Relaxed surfaces of AgFeO2 (R-3m)

Miller indices refer to the conventional cell with roughly a = 3.0 Å, c = 18.6 Å. A slab's termination, or an adsorbate's site, needn't be the most stable one. Unless it was free, the lattice is the bulk crystal's, which may come from another functional.

A (01-12) slab with CO added as an adsorbate (8 Ag, 1 C, 8 Fe and 17 O atoms, net moment 4 μB), relaxed in r2SCAN with the first 16 atoms held:
34
Lattice="6.0941 0 0 3.0471 6.446 0 0 0 23.0852" pbc="T T F"
O 3.016 4.479 6.045
O 6.063 4.479 6.045
Ag 3.036 0.063 6.549
Ag 6.083 0.063 6.549
Fe 4.544 3.509 6.634
Fe 7.592 3.509 6.634
O 3.052 2.098 7.007
O 6.099 2.098 7.007
O 4.581 3.753 8.557
O 7.628 3.753 8.557
Fe 3.047 2.45 8.99
Fe 6.094 2.45 8.991
Ag 4.572 5.765 9.064
Ag 7.619 5.766 9.064
O 1.53 1.325 9.586
O 4.578 1.325 9.586
O 3.041 3.021 11.021
O 6.088 3.008 10.976
Ag 6.089 5.012 11.495
Ag 3.039 5.053 11.545
Fe 1.499 1.844 11.577
Fe 4.58 1.856 11.579
O 3.026 0.588 11.995
O 6.084 0.614 12.142
O 1.487 2.245 13.556
O 4.585 2.239 13.57
Fe 3.053 0.795 13.915
Ag 4.54 4.307 13.968
Ag 7.639 4.304 13.973
Fe 6.095 1.066 14.084
O 4.518 6.335 14.443
O 7.676 6.329 14.45
C 6.099 1.636 15.761
O 6.098 2.022 16.833

A (01-12) slab with CO added as an adsorbate (8 Ag, 1 C, 8 Fe and 17 O atoms), relaxed in r2SCAN with the first 16 atoms held:
34
Lattice="6.0941 0 0 3.0471 6.446 0 0 0 23.0852" pbc="T T F"
O 3.016 4.479 6.045
O 6.063 4.479 6.045
Ag 3.036 0.063 6.549
Ag 6.083 0.063 6.549
Fe 4.544 3.509 6.634
Fe 7.592 3.509 6.634
O 3.052 2.098 7.007
O 6.099 2.098 7.007
O 4.581 3.753 8.557
O 7.628 3.753 8.557
Fe 3.047 2.45 8.99
Fe 6.094 2.45 8.991
Ag 4.572 5.765 9.064
Ag 7.619 5.766 9.064
O 1.53 1.325 9.586
O 4.578 1.325 9.586
O 3.046 3.039 10.974
O 6.077 3.039 10.982
Fe 4.567 1.894 11.539
Fe 1.518 1.933 11.583
Ag 3.069 5.034 11.607
Ag 6.072 5.035 11.61
O 3.021 0.617 12.116
O 6.112 0.615 12.109
O 1.529 2.401 13.498
O 4.579 2.363 13.476
Fe 3.111 1.091 13.99
Fe 6.071 1.086 13.989
Ag 7.624 4.435 14.132
Ag 4.578 4.119 14.549
O 4.596 0.064 14.581
O 1.552 0.475 15.044
C 4.596 5.726 15.791
O 4.614 5.76 16.977

A (01-12) slab with CO added as an adsorbate (8 Ag, 1 C, 8 Fe and 17 O atoms), relaxed in r2SCAN with the first 16 atoms held:
34
Lattice="6.0941 0 0 3.0471 6.446 0 0 0 23.0852" pbc="T T F"
O 3.016 4.479 6.045
O 6.063 4.479 6.045
Ag 3.036 0.063 6.549
Ag 6.083 0.063 6.549
Fe 4.544 3.509 6.634
Fe 7.592 3.509 6.634
O 3.052 2.098 7.007
O 6.099 2.098 7.007
O 4.581 3.753 8.557
O 7.628 3.753 8.557
Fe 3.047 2.45 8.99
Fe 6.094 2.45 8.991
Ag 4.572 5.765 9.064
Ag 7.619 5.766 9.064
O 1.53 1.325 9.586
O 4.578 1.325 9.586
O 3.039 3.016 10.997
O 6.086 3.016 10.996
Ag 3.044 5.019 11.527
Ag 6.091 5.019 11.534
Fe 1.522 1.891 11.592
Fe 4.57 1.891 11.593
O 3.036 0.588 12.036
O 6.083 0.585 12.031
O 1.513 2.257 13.566
O 4.567 2.257 13.566
Fe 3.07 0.857 13.955
Fe 6.117 0.851 13.951
Ag 4.587 4.294 14.069
Ag 7.618 4.294 14.067
O 4.601 6.337 14.559
O 7.645 6.337 14.559
C 3.079 4.112 16.341
O 3.079 4.825 17.216

A (01-12) slab (8 Ag, 8 Fe and 16 O atoms), relaxed in r2SCAN with the first 16 atoms held:
32
Lattice="6.0941 0 0 3.0471 6.446 0 0 0 23.0852" pbc="T T F"
O 3.016 4.479 6.045
O 6.063 4.479 6.045
Ag 3.036 0.063 6.549
Ag 6.083 0.063 6.549
Fe 4.544 3.509 6.634
Fe 7.592 3.509 6.634
O 3.052 2.098 7.007
O 6.099 2.098 7.007
O 4.581 3.753 8.557
O 7.628 3.753 8.557
Fe 3.047 2.45 8.99
Fe 6.094 2.45 8.991
Ag 4.572 5.765 9.064
Ag 7.619 5.766 9.064
O 1.53 1.325 9.586
O 4.578 1.325 9.586
O 3.039 3.015 10.996
O 6.086 3.015 10.996
Ag 3.044 5.019 11.524
Ag 6.092 5.019 11.527
Fe 1.522 1.89 11.593
Fe 4.57 1.89 11.594
O 3.036 0.587 12.034
O 6.083 0.586 12.034
O 1.517 2.252 13.573
O 4.564 2.252 13.573
Fe 3.071 0.839 13.956
Fe 6.118 0.839 13.956
Ag 4.581 4.287 14.049
Ag 7.623 4.287 14.048
O 4.599 6.317 14.551
O 7.647 6.317 14.551
